Relaxed crystal structures

NaLi2CrO4 (I-42m), relaxed in r2SCAN+U:
{"group": "I-42m", "cell": {"a": 4.935, "c": 7.367}, "sites": [["Na", "2a", 0, 0, 0], ["Li", "4d", 0, 0.5, 0.25], ["Cr", "2b", 0, 0, 0.5], ["O", "8i", 0.1979, 0.1979, 0.365]]}

CsK2CrO4 (I-42m), relaxed in r2SCAN+U:
{"group": "I-42m", "cell": {"a": 6.396, "c": 7.712}, "sites": [["Cs", "2a", 0, 0, 0], ["K", "4d", 0, 0.5, 0.25], ["Cr", "2b", 0, 0, 0.5], ["O", "8i", 0.1585, 0.1585, 0.38]]}

RbK2CrO4 (Fmm2), relaxed in r2SCAN+U:
{"group": "Fmm2", "cell": {"a": 8.289, "b": 9.814, "c": 7.213}, "sites": [["Rb", "4a", 0, 0, 0], ["K", "8b", 0.25, 0.25, 0.1963], ["Cr", "4a", 0, 0, 0.5066], ["O", "8c", 0, 0.1515, 0.3885], ["O", "8d", 0.1674, 0, 0.6431]]}
